Relaxed structures from a DFT study of the In vacancy at the perfect screw dislocation in InP (F-43m)

They can include metastable forms and reference structures, such as a clean host or a free molecule. Learned potentials proposed many of the starting structures, and made any amorphous part.

The defect in the dipole's cell (In287P288, charge -2, net moment 1 μB), relaxed in r2SCAN:
575
Lattice="22.1075 -20.4519 2.0873 21.4886 20.4519 -2.0897 0 0 16.707" pbc="T T T"
In 31.324 10.647 -1.023
P 14.397 9.724 -0.788
P 28.9 9.842 -0.803
In 14.389 7.165 -0.703
P 26.493 6.431 -0.608
P 21.651 9.804 -0.569
In 16.803 10.594 -0.632
In 24.062 10.676 -0.615
P 16.8 13.151 -0.595
In 26.468 14.106 -0.637
P 19.253 6.374 -0.541
In 21.66 7.245 -0.521
P 24.053 13.234 -0.54
In 19.205 14.024 -0.507
In 19.277 3.819 -0.379
P 19.182 16.577 -0.341
In 21.581 17.46 -0.322
In 42.357 0.415 0.033
In 24.216 0.459 -0.001
P 21.494 20.007 -0.025
In 6.03 0.491 0.104
P 26.769 -3.776 0.432
In 14.685 -3.065 0.416
P 5.921 3.034 0.416
In 37.395 3.744 0.443
In 29.204 -2.931 0.566
P 34.988 2.843 0.617
In 8.335 3.847 0.685
In 12.286 -6.539 0.83
P 12.335 -4.024 0.781
P 8.328 6.419 0.787
P 31.62 -7.199 0.88
In 32.555 7.214 0.923
P 10.747 9.785 1.022
P 32.551 9.78 1.025
In 10.747 7.217 1.128
P 9.84 -7.247 1.19
P 30.125 6.454 1.223
In 34.005 -6.315 1.26
In 13.167 10.604 1.252
In 27.698 10.689 1.322
P 33.922 -3.716 1.407
P 13.224 2.882 1.371
In 30.156 3.911 1.424
P 15.614 6.335 1.42
P 27.696 13.253 1.416
In 18.023 7.199 1.53
In 25.286 7.278 1.492
P 18.019 9.76 1.47
P 25.279 9.837 1.461
In 20.428 10.631 1.522
In 15.572 14.018 1.474
P 4.953 -3.786 1.648
In 36.38 -3.012 1.649
In 7.357 -2.873 1.578
P 11.121 -0.637 1.567
P 27.743 3.021 1.641
In 15.619 3.77 1.579
P 22.877 6.405 1.573
P 20.417 13.189 1.579
In 22.825 14.062 1.568
P 20.498 2.966 1.738
In 22.901 3.847 1.735
P 22.792 16.615 1.746
P 36.189 -0.475 2.023
In 13.432 0.358 1.982
P 18.207 -0.468 2.102
P 25.458 -0.386 2.099
In 20.596 0.419 2.064
In 38.636 0.382 2.111
In 2.386 0.453 2.081
P 7.24 -0.351 2.172
In 27.89 0.494 2.22
P 20.803 -17.487 2.405
In 23.206 -16.602 2.413
P 23.114 -3.825 2.398
In 18.279 -3.016 2.388
P 15.883 -3.896 2.525
In 25.516 -2.925 2.473
P 38.632 2.924 2.501
In 4.722 3.875 2.52
P 23.182 -14.045 2.565
In 18.323 -13.263 2.605
In 25.59 -13.173 2.646
In 20.733 -9.822 2.617
P 20.73 -7.263 2.563
In 23.137 -6.38 2.575
P 15.913 -14.142 2.707
P 18.325 -10.702 2.67
P 25.59 -10.612 2.675
P 28.007 -7.169 2.732
In 15.89 -6.449 2.668
In 27.999 -9.727 2.819
P 30.451 -3.718 2.764
In 11.047 -2.979 2.775
P 9.55 3.118 2.845
In 33.626 3.707 2.847
In 13.483 -9.859 2.888
P 13.487 -7.306 2.928
In 30.422 -6.283 2.927
P 33.771 6.296 2.944
In 9.499 0.573 3.114
P 31.357 2.629 3.199
In 31.331 10.657 3.155
P 35.276 -7.29 3.304
In 8.627 -6.332 3.326
P 11.981 6.351 3.266
In 11.987 3.775 3.384
In 28.929 7.255 3.369
P 14.379 9.768 3.385
P 28.913 9.822 3.382
P 8.66 -3.766 3.539
In 14.39 7.201 3.473
In 16.794 10.61 3.54
In 26.462 14.094 3.534
In 32.776 -2.778 3.628
P 19.244 6.357 3.636
P 26.502 6.434 3.567
P 21.646 9.793 3.608
In 24.057 10.665 3.564
P 16.785 13.17 3.573
P 24.049 13.224 3.636
P 37.661 -3.881 3.701
P 16.855 2.919 3.716
In 26.525 3.874 3.722
In 21.652 7.234 3.654
In 19.194 14.036 3.67
In 3.709 -2.954 3.78
In 40.061 -3.015 3.838
P 24.118 2.999 3.834
In 19.262 3.797 3.798
P 19.164 16.592 3.833
In 21.567 17.472 3.857
P 39.988 -0.466 4.108
In 16.903 0.378 4.129
In 24.208 0.447 4.142
P 14.478 -0.495 4.212
P 3.535 -0.418 4.161
P 21.82 -0.441 4.161
P 29.296 -0.267 4.216
In 42.38 0.419 4.158
In 5.912 0.453 4.245
P 21.461 20.019 4.157
In 35.053 0.347 4.28
P 24.426 -17.452 4.48
In 19.554 -16.656 4.512
P 19.497 -3.874 4.485
In 21.895 -2.987 4.465
In 19.514 -6.428 4.648
P 26.732 -3.793 4.599
In 14.634 -3.036 4.591
P 5.944 3.019 4.595
In 37.389 3.772 4.637
P 19.546 -14.097 4.677
P 26.803 -14.02 4.739
In 21.954 -13.217 4.658
P 21.951 -10.658 4.707
In 24.361 -9.781 4.749
P 17.112 -7.308 4.741
P 24.355 -7.224 4.682
In 29.089 -2.762 4.678
In 14.688 -13.305 4.835
In 17.108 -9.865 4.772
In 26.765 -6.341 4.785
P 35.002 2.898 4.824
In 29.212 -13.164 4.928
P 14.706 -10.745 4.929
P 29.208 -10.608 4.923
P 12.206 -3.799 4.934
P 32.664 -0.388 4.854
In 8.33 3.963 4.904
P 31.63 -7.237 5.048
In 12.233 -6.38 5.005
P 8.315 6.5 4.976
In 32.525 7.174 5.068
In 31.629 -9.794 5.157
P 32.541 9.748 5.195
P 10.749 9.795 5.202
In 30.212 3.624 5.303
In 10.755 7.23 5.306
P 9.832 -7.227 5.371
In 34.07 -6.52 5.398
P 30.145 6.266 5.373
P 34.13 -4.006 5.473
In 13.168 10.605 5.466
In 27.69 10.687 5.486
P 13.214 2.833 5.57
P 15.608 6.32 5.588
P 18.015 9.759 5.637
P 25.275 9.828 5.638
P 27.682 13.245 5.594
In 7.367 -2.924 5.725
P 22.873 6.401 5.748
In 18.016 7.196 5.703
In 25.284 7.266 5.66
In 20.425 10.632 5.694
P 20.419 13.192 5.747
In 15.575 13.997 5.667
In 22.829 14.069 5.74
P 4.951 -3.804 5.82
In 36.477 -3.053 5.822
P 27.744 2.995 5.79
In 15.608 3.75 5.763
P 20.497 2.964 5.913
In 22.901 3.843 5.903
P 22.803 16.626 5.913
In 9.479 0.544 6.033
In 27.793 0.428 6.085
P 18.201 -0.479 6.208
P 36.545 -0.515 6.153
In 20.587 0.414 6.203
P 7.125 -0.413 6.296
P 25.384 -0.41 6.272
In 38.874 0.407 6.257
In 2.369 0.453 6.292
In 13.318 0.322 6.367
In 18.264 -3.024 6.547
P 20.799 -17.488 6.569
In 23.201 -16.608 6.58
P 23.103 -3.835 6.587
In 25.505 -2.943 6.641
P 23.181 -14.052 6.737
P 20.727 -7.264 6.746
P 15.871 -3.913 6.665
P 38.677 2.934 6.664
In 4.718 3.874 6.673
In 18.325 -13.252 6.784
In 25.589 -13.178 6.822
P 25.581 -10.621 6.849
In 20.733 -9.821 6.796
In 15.883 -6.467 6.828
In 23.133 -6.387 6.753
P 15.921 -14.12 6.901
P 18.326 -10.694 6.853
P 27.986 -7.205 6.9
P 30.406 -3.792 6.852
In 13.47 -9.881 7.025
In 27.994 -9.76 6.991
P 13.475 -7.323 7.033
P 33.005 -0.668 7.049
P 9.537 2.986 6.972
In 33.73 3.751 7.002
In 30.399 -6.338 7.079
P 33.76 6.329 7.123
In 11.051 -3.098 7.158
In 31.319 10.634 7.319
P 11.968 6.335 7.441
In 8.61 -6.349 7.513
In 32.84 -3.169 7.48
P 31.329 2.945 7.529
In 11.94 3.761 7.534
In 28.925 7.223 7.45
P 28.906 9.794 7.527
P 35.27 -7.291 7.552
P 11.16 -0.581 7.584
In 14.388 7.164 7.648
P 14.395 9.723 7.56
P 8.617 -3.791 7.74
P 26.504 6.412 7.733
In 16.802 10.591 7.72
In 24.059 10.676 7.735
In 26.464 14.108 7.711
P 19.25 6.374 7.811
In 21.658 7.245 7.828
P 21.647 9.805 7.784
P 16.8 13.149 7.754
P 24.05 13.236 7.813
In 19.204 14.025 7.847
P 37.672 -3.903 7.918
P 16.88 2.93 7.897
In 26.541 3.849 7.871
In 40.066 -3.02 8.034
In 3.721 -2.938 7.951
P 24.121 3.002 8.007
In 19.276 3.817 7.972
P 19.185 16.579 8.011
In 21.584 17.463 8.032
In 35.172 0.325 8.162
P 3.619 -0.397 8.336
P 21.773 -0.435 8.341
P 28.902 -0.422 8.308
In 17.08 0.395 8.303
In 24.167 0.455 8.313
P 21.495 20.01 8.327
P 14.747 -0.533 8.364
P 39.995 -0.474 8.353
In 42.377 0.419 8.372
In 6.027 0.491 8.457
In 31.261 0.521 8.485
In 21.874 -2.982 8.639
P 24.419 -17.448 8.655
In 19.583 -16.634 8.688
P 19.474 -3.867 8.661
In 21.967 -13.21 8.833
In 19.502 -6.422 8.824
P 26.751 -3.801 8.773
In 14.685 -3.069 8.768
P 5.92 3.035 8.77
In 37.406 3.748 8.792
P 19.561 -14.081 8.851
P 26.805 -14.018 8.917
P 21.958 -10.654 8.882
In 17.098 -9.855 8.95
In 24.366 -9.781 8.927
P 17.096 -7.296 8.921
P 24.358 -7.226 8.859
In 29.169 -2.918 8.866
In 14.681 -13.27 9.012
In 26.767 -6.35 8.957
P 35.012 2.824 8.969
In 8.334 3.846 9.039
In 29.209 -13.146 9.139
P 14.685 -10.705 9.109
P 29.212 -10.591 9.113
P 12.335 -4.031 9.132
P 8.327 6.417 9.142
P 31.629 -7.216 9.224
In 12.283 -6.547 9.181
In 31.639 -9.782 9.34
In 32.555 7.225 9.252
P 10.747 9.778 9.378
P 32.55 9.789 9.377
P 9.837 -7.258 9.54
In 10.746 7.211 9.483
In 34.034 -6.393 9.603
In 30.135 3.94 9.594
P 30.119 6.479 9.564
In 13.173 10.581 9.614
In 27.7 10.683 9.641
P 34.011 -3.81 9.709
P 13.225 2.882 9.725
P 15.613 6.337 9.775
In 25.291 7.272 9.821
P 18.016 9.76 9.825
P 25.282 9.832 9.806
P 27.697 13.248 9.756
In 15.582 13.996 9.833
In 7.354 -2.873 9.93
P 11.123 -0.636 9.916
In 15.62 3.772 9.934
P 22.878 6.406 9.921
In 18.023 7.2 9.884
In 20.426 10.632 9.875
P 20.414 13.19 9.935
In 22.823 14.063 9.922
P 4.948 -3.785 10.001
In 36.443 -3.043 9.996
P 27.75 3.015 9.977
P 20.499 2.968 10.091
In 22.901 3.849 10.076
P 22.789 16.617 10.104
P 36.302 -0.495 10.326
In 13.435 0.359 10.335
P 25.355 -0.411 10.444
In 20.588 0.422 10.421
In 38.724 0.386 10.436
In 2.386 0.455 10.435
In 27.737 0.457 10.372
P 18.202 -0.467 10.459
P 7.235 -0.351 10.525
P 20.811 -17.484 10.749
In 18.277 -3.016 10.744
In 23.212 -16.599 10.762
P 23.103 -3.834 10.752
In 25.506 -2.948 10.807
P 38.664 2.926 10.84
P 23.184 -14.043 10.917
P 20.726 -7.265 10.916
In 23.132 -6.387 10.925
P 15.882 -3.895 10.88
In 4.723 3.876 10.874
In 18.326 -13.261 10.956
In 25.592 -13.174 10.999
P 18.326 -10.7 11.022
P 25.589 -10.612 11.028
In 20.733 -9.823 10.969
In 15.889 -6.448 11.021
P 15.918 -14.138 11.059
P 28.003 -7.176 11.082
P 30.46 -3.753 11.079
In 11.046 -2.982 11.123
In 33.787 3.778 11.144
In 13.483 -9.855 11.238
In 27.998 -9.734 11.172
P 9.549 3.117 11.199
P 13.486 -7.302 11.282
In 30.425 -6.325 11.271
P 33.786 6.347 11.29
In 31.306 0.58 11.412
In 9.496 0.572 11.462
In 31.333 10.674 11.501
P 11.981 6.35 11.622
P 35.286 -7.316 11.675
In 8.626 -6.333 11.672
P 31.351 3.124 11.679
In 11.986 3.774 11.739
In 28.899 7.309 11.68
P 28.906 9.862 11.722
In 14.391 7.198 11.833
P 14.379 9.765 11.753
P 8.66 -3.766 11.888
In 32.843 -3.044 11.873
P 26.497 6.441 11.913
In 16.796 10.606 11.9
In 24.061 10.664 11.91
P 16.785 13.166 11.94
In 26.466 14.09 11.879
In 26.518 3.883 12.039
P 19.246 6.359 11.989
In 21.655 7.235 12.004
P 21.649 9.794 11.959
P 24.052 13.222 11.986
In 19.194 14.034 12.03
P 37.681 -3.9 12.066
In 3.706 -2.953 12.135
P 16.857 2.922 12.071
In 40.079 -3.019 12.199
P 24.117 3.009 12.185
In 19.264 3.799 12.152
P 19.16 16.591 12.202
In 21.565 17.471 12.218
P 40.004 -0.469 12.472
P 3.531 -0.417 12.518
P 21.81 -0.439 12.525
P 29.078 -0.327 12.48
In 16.905 0.382 12.487
In 35.306 0.386 12.546
In 42.394 0.42 12.52
In 24.185 0.464 12.507
P 21.456 20.018 12.526
P 14.48 -0.491 12.566
In 5.908 0.453 12.6
P 24.427 -17.45 12.833
P 19.5 -3.869 12.841
In 21.899 -2.985 12.822
In 19.581 -16.646 12.861
P 26.748 -3.776 12.946
In 14.636 -3.031 12.946
P 5.942 3.019 12.949
P 19.556 -14.088 13.028
In 21.963 -13.209 13.012
P 24.362 -7.213 13.034
In 19.519 -6.422 13.002
In 29.146 -2.86 13.031
P 32.998 -0.62 12.975
In 37.452 3.785 12.98
P 26.803 -14.018 13.094
P 21.957 -10.65 13.059
In 17.118 -9.854 13.125
In 24.367 -9.773 13.103
P 17.117 -7.299 13.095
In 26.773 -6.335 13.136
P 35.056 2.894 13.144
In 14.713 -13.278 13.182
In 29.211 -13.165 13.283
P 14.714 -10.724 13.283
P 29.206 -10.608 13.279
P 12.207 -3.79 13.286
In 8.329 3.964 13.258
P 8.315 6.5 13.331
P 31.632 -7.245 13.406
In 12.235 -6.371 13.357
In 32.556 7.226 13.424
In 31.629 -9.804 13.513
P 32.55 9.788 13.547
P 10.748 9.797 13.562
P 9.834 -7.214 13.723
P 30.119 6.479 13.748
In 10.755 7.231 13.662
In 34.08 -6.564 13.774
In 30.097 3.936 13.777
In 13.166 10.609 13.833
In 27.687 10.699 13.842
P 34.136 -4.043 13.86
P 13.216 2.835 13.924
P 15.611 6.319 13.945
P 27.683 13.254 13.947
In 25.282 7.272 14.014
P 18.019 9.758 13.995
P 25.277 9.831 13.99
In 20.43 10.631 14.048
In 15.569 13.998 14.032
In 7.369 -2.923 14.077
In 15.61 3.75 14.118
P 22.874 6.405 14.101
In 18.019 7.196 14.058
P 20.423 13.19 14.103
In 22.833 14.067 14.093
P 4.953 -3.807 14.17
In 36.492 -3.082 14.179
P 27.719 3.056 14.156
P 20.501 2.967 14.267
In 22.902 3.849 14.261
P 22.806 16.623 14.268
In 9.481 0.543 14.381
P 36.563 -0.535 14.534
In 27.77 0.514 14.503
P 18.207 -0.474 14.567
P 7.126 -0.413 14.648
P 25.403 -0.4 14.621
In 20.593 0.419 14.574
In 38.9 0.4 14.63
In 13.316 0.323 14.72
In 2.366 0.452 14.652
P 20.807 -17.486 14.925
In 23.208 -16.605 14.936
P 23.123 -3.821 14.941
In 18.269 -3.018 14.904
P 15.876 -3.904 15.02
In 25.531 -2.942 15.005
P 38.686 2.929 15.024
In 4.717 3.875 15.029
P 23.184 -14.048 15.092
In 18.341 -13.243 15.136
P 20.737 -7.255 15.1
In 23.144 -6.376 15.109
P 15.934 -14.11 15.249
In 25.592 -13.173 15.178
P 18.335 -10.686 15.206
P 25.583 -10.615 15.204
In 20.743 -9.812 15.15
In 15.89 -6.456 15.182
P 30.4 -3.789 15.221
P 33 -0.631 15.216
In 27.995 -9.755 15.346
P 27.985 -7.196 15.256
P 9.537 2.985 15.324
In 33.809 3.788 15.315
In 13.484 -9.857 15.379
P 13.481 -7.304 15.387
In 30.401 -6.351 15.439
In 11.053 -3.092 15.512
P 33.772 6.354 15.47
In 32.822 -3.147 15.829
P 11.969 6.336 15.795
P 35.259 -7.283 15.942
In 8.612 -6.343 15.868
P 11.16 -0.576 15.936
P 31.343 3.168 15.858
In 11.94 3.761 15.887
In 28.897 7.288 15.878
In 31.019 0.712 16.002
P 8.619 -3.786 16.094
P 37.649 -3.901 16.298
In 3.725 -2.942 16.304
P 16.882 2.93 16.251
In 26.522 3.875 16.273
In 40.048 -3.019 16.4
P 24.117 3.002 16.366
In 35.192 0.387 16.506
P 14.745 -0.53 16.717
P 39.969 -0.476 16.746
P 3.623 -0.401 16.691
P 21.809 -0.426 16.699
P 28.922 -0.392 16.719
In 17.078 0.396 16.66
P 24.418 -17.448 17.014
In 19.593 -16.632 17.045
P 19.485 -3.86 17.013
In 21.886 -2.974 16.997
P 19.564 -14.08 17.207
In 21.97 -13.206 17.188
P 21.963 -10.648 17.238
P 24.368 -7.214 17.214
In 19.51 -6.415 17.179
P 26.806 -14.016 17.272
In 17.107 -9.847 17.304
In 24.371 -9.772 17.284
P 17.103 -7.289 17.274
In 26.777 -6.333 17.321
In 14.7 -13.256 17.365
In 29.21 -13.141 17.493
P 14.693 -10.694 17.46
P 29.213 -10.585 17.467
In 31.638 -9.768 17.696
